Relaxed surfaces of SrNb6O16 (Amm2)

Miller indices refer to the conventional cell with roughly a = 3.9 Å, b = 10.5 Å, c = 15.0 Å. A slab's termination, or an adsorbate's site, needn't be the most stable one. Unless it was free, the lattice is the bulk crystal's, which may come from another functional.

A (010) slab (12 Nb, 32 O and 2 Sr atoms), relaxed in r2SCAN+rVV10 with the first 16 atoms held:
46
Lattice="3.8578 0 0 0 14.8015 0 0 0 24.5365" pbc="T T F"
O 1.929 10.542 10.976
O 1.929 13.559 11.002
O 1.929 4.224 11.203
O 0 2.063 11.458
Nb 1.929 2.408 11.563
O 0 6.124 11.616
Nb 1.929 6.153 11.613
O 1.929 8.212 11.674
O 1.929 0.811 12.862
O 0 13.525 12.921
Nb 1.929 13.554 12.923
Nb 1.929 9.808 12.974
O 0 9.464 13.079
O 1.929 11.625 13.334
O 1.929 6.158 13.535
O 1.929 3.142 13.561
O 0 1.671 7.428
O 0 5.953 7.391
O 1.929 8.059 7.504
O 1.929 3.854 7.745
Nb 1.929 2.126 7.803
Nb 1.929 6.34 7.798
O 1.929 13.678 8.406
O 1.929 10.49 8.465
Nb 1.929 12.125 9.41
O 1.929 1.689 9.595
O 1.929 6.649 9.623
O 0 8.719 9.62
Nb 1.929 8.997 9.69
O 0 12.197 9.71
Sr 0 14.663 9.806
Sr 0 7.263 14.731
Nb 1.929 1.596 14.846
O 0 4.796 14.827
O 0 1.318 14.917
O 1.929 9.089 14.942
O 1.929 14.05 14.914
Nb 1.929 4.724 15.127
O 1.929 3.089 16.071
O 1.929 6.277 16.131
Nb 1.929 9.526 16.734
Nb 1.929 13.74 16.739
O 1.929 11.255 16.792
O 1.929 0.658 17.033
O 0 9.071 17.108
O 0 13.353 17.146

A (013) slab (18 Nb, 48 O and 3 Sr atoms), relaxed in r2SCAN+rVV10 with the first 23 atoms held:
69
Lattice="3.8578 0 0 0 17.1645 0 0 0 27.9267" pbc="T T F"
O 0 3.954 12.152
O 1.929 6.317 12.218
Nb 1.929 4.197 12.417
O 1.929 2.186 12.559
O 1.929 13.707 12.721
Nb 1.929 8.097 12.954
O 0 11.683 12.96
Nb 1.929 11.697 12.985
O 0 8.2 13.171
O 1.929 16.116 13.155
O 0 0.759 13.678
O 1.929 9.966 13.817
Nb 1.929 0.812 14.035
O 1.929 4.656 14.211
Nb 1.929 14.58 14.55
O 0 14.64 14.675
O 1.929 12.53 14.868
O 1.929 7.594 14.951
O 1.929 1.921 15.518
Sr 0 9.317 15.509
O 1.929 16.491 15.559
O 0 5.848 15.748
Nb 1.929 5.858 15.775
O 1.929 15.762 7.13
O 0 13.739 7.316
Nb 1.929 13.853 7.779
O 0 3.624 8.125
O 1.929 1.635 8.202
O 1.929 11.968 8.278
Nb 1.929 16.999 8.548
Nb 1.929 3.764 8.554
O 1.929 5.616 8.636
O 1.929 8.617 8.6
O 0 16.942 8.882
O 0 10.3 9.452
Nb 1.929 10.502 9.494
O 1.929 14.57 9.463
Nb 1.929 7.262 9.791
O 0 6.98 10.068
O 1.929 3.463 10.346
O 1.929 17.056 10.667
Sr 0 1.58 11.004
O 1.929 11.507 11.085
O 1.929 8.8 11.161
O 0 15.041 11.302
Nb 1.929 15.244 11.372
O 1.929 14.188 16.606
O 0 11.996 16.674
Nb 1.929 12.11 16.758
O 1.929 10.211 16.98
O 1.929 4.557 17.315
O 0 2.395 17.415
Nb 1.929 15.967 17.397
Nb 1.929 2.646 17.471
O 1.929 7.034 17.522
O 0 15.915 17.821
O 1.929 0.582 17.985
O 0 8.976 18.399
O 1.929 12.731 18.669
Nb 1.929 9.16 18.845
Nb 1.929 5.948 19.017
O 0 5.484 19.301
Sr 0 0.96 19.421
O 1.929 2.617 19.35
O 1.929 15.29 19.66
O 1.929 7.483 20.016
O 1.929 10.441 20
Nb 1.929 13.589 20.222
O 0 13.461 20.821

A (013) slab (30 Nb, 80 O and 5 Sr atoms), relaxed in r2SCAN+rVV10 with the first 46 atoms held:
115
Lattice="3.8578 0 0 0 17.1645 0 0 0 36.83" pbc="T T F"
Nb 1.929 0.812 14.035
O 1.929 4.656 14.211
Nb 1.929 14.58 14.55
O 0 14.64 14.675
O 1.929 12.53 14.868
O 1.929 7.594 14.951
O 1.929 1.921 15.518
Sr 0 9.317 15.509
O 1.929 16.491 15.559
O 0 5.848 15.748
Nb 1.929 5.858 15.775
O 0 11.802 16.603
O 1.929 14.165 16.67
Nb 1.929 12.046 16.869
O 1.929 10.035 17.011
O 1.929 4.391 17.173
O 0 2.368 17.411
Nb 1.929 2.382 17.436
Nb 1.929 15.945 17.406
O 1.929 6.8 17.606
O 0 16.049 17.622
O 0 8.608 18.13
O 1.929 0.65 18.269
Nb 1.929 8.661 18.486
O 1.929 12.504 18.663
Nb 1.929 5.265 19.001
O 0 5.325 19.127
O 1.929 3.215 19.32
O 1.929 15.443 19.402
Sr 0 0.002 19.961
O 1.929 7.175 20.01
O 1.929 9.769 19.97
O 0 13.696 20.2
Nb 1.929 13.707 20.227
O 0 2.487 21.055
O 1.929 4.85 21.122
Nb 1.929 2.73 21.321
O 1.929 0.719 21.463
O 1.929 12.24 21.624
Nb 1.929 6.63 21.858
O 0 10.216 21.863
Nb 1.929 10.231 21.888
O 0 6.733 22.074
O 1.929 14.649 22.058
O 0 16.456 22.582
O 1.929 8.499 22.721
O 1.929 15.67 7.463
O 0 13.668 7.571
O 1.929 1.724 7.707
Nb 1.929 13.681 8.027
O 0 3.565 8.186
O 1.929 11.749 8.207
Nb 1.929 0.043 8.485
Nb 1.929 3.591 8.524
O 1.929 5.509 8.526
O 1.929 8.523 8.554
O 0 0.177 8.841
Nb 1.929 10.305 9.448
O 0 10.196 9.546
Nb 1.929 7.039 9.669
O 1.929 14.06 9.785
O 0 6.912 9.945
O 1.929 3.192 10.297
O 1.929 17.062 10.536
O 1.929 8.693 11.095
O 1.929 11.376 11.1
Sr 0 1.564 11.16
O 0 15.253 11.245
Nb 1.929 15.284 11.377
O 1.929 6.099 11.772
O 0 4.025 12.106
Nb 1.929 4.301 12.405
O 1.929 2.181 12.699
O 1.929 13.72 12.694
Nb 1.929 8.03 12.825
Nb 1.929 11.689 12.917
O 0 7.788 13.076
O 1.929 16.107 13.149
O 0 11.58 13.168
O 1.929 9.799 13.621
O 0 0.662 13.694
Nb 1.929 16.547 23.013
O 1.929 3.182 23.175
Nb 1.929 13.161 23.41
O 0 13.138 23.58
O 1.929 11.077 23.705
O 1.929 6.04 23.847
O 1.929 0.459 24.483
O 1.929 14.968 24.524
Nb 1.929 4.342 24.668
Sr 0 7.551 24.769
O 0 4.416 24.854
O 0 10.282 25.358
Nb 1.929 10.56 25.532
O 1.929 12.64 25.504
O 1.929 8.658 26.057
O 1.929 3.112 26.309
O 0 0.928 26.393
O 1.929 5.716 26.434
Nb 1.929 14.387 26.368
Nb 1.929 1.189 26.491
O 0 14.376 26.791
O 1.929 16.202 26.922
O 1.929 11.093 27.401
O 0 7.681 27.623
Nb 1.929 4.676 27.922
Nb 1.929 7.921 27.994
O 0 4.205 28.199
O 1.929 1.061 28.335
Sr 0 16.536 28.337
O 1.929 13.495 28.529
O 1.929 6.175 29.004
O 1.929 9.257 29.142
Nb 1.929 11.759 29.057
O 0 11.671 29.637

A (010) slab (18 Nb, 48 O and 3 Sr atoms), relaxed in r2SCAN+rVV10 with the first 33 atoms held:
69
Lattice="3.8578 0 0 0 14.8015 0 0 0 29.6989" pbc="T T F"
O 0 2.063 11.458
Nb 1.929 2.408 11.563
O 0 6.124 11.616
Nb 1.929 6.153 11.613
O 1.929 8.212 11.674
O 1.929 0.811 12.862
O 0 13.525 12.921
Nb 1.929 13.554 12.923
Nb 1.929 9.808 12.974
O 0 9.464 13.079
O 1.929 11.625 13.334
O 1.929 6.158 13.535
O 1.929 3.142 13.561
Nb 1.929 1.408 14.849
O 0 1.547 14.849
Nb 1.929 4.573 14.849
O 0 4.813 14.849
Sr 0 7.405 14.849
O 1.929 9.069 14.849
O 1.929 14.182 14.849
O 1.929 3.142 16.138
O 1.929 6.158 16.164
O 1.929 11.625 16.365
O 0 9.464 16.62
Nb 1.929 9.808 16.725
O 1.929 0.811 16.837
O 0 13.525 16.778
Nb 1.929 13.554 16.776
O 1.929 8.212 18.025
Nb 1.929 2.408 18.136
O 0 6.124 18.083
Nb 1.929 6.153 18.085
O 0 2.063 18.241
O 0 5.881 7.412
O 0 1.584 7.463
O 1.929 7.988 7.484
O 1.929 3.765 7.73
Nb 1.929 2.04 7.825
Nb 1.929 6.28 7.806
O 1.929 10.476 8.448
O 1.929 13.657 8.435
Nb 1.929 12.089 9.424
O 1.929 1.658 9.634
O 1.929 6.594 9.637
O 0 8.681 9.591
Nb 1.929 8.982 9.691
O 0 12.172 9.739
Sr 0 14.627 9.85
O 1.929 10.492 10.944
O 1.929 13.58 11.034
O 1.929 4.189 11.162
O 1.929 4.189 18.537
O 1.929 13.58 18.665
O 1.929 10.492 18.755
Sr 0 14.627 19.849
Nb 1.929 8.982 20.008
O 0 12.172 19.96
O 1.929 1.658 20.065
O 1.929 6.594 20.062
O 0 8.681 20.108
Nb 1.929 12.089 20.275
O 1.929 10.476 21.251
O 1.929 13.657 21.264
Nb 1.929 2.04 21.874
Nb 1.929 6.28 21.893
O 1.929 3.765 21.969
O 0 1.584 22.235
O 1.929 7.988 22.215
O 0 5.881 22.287
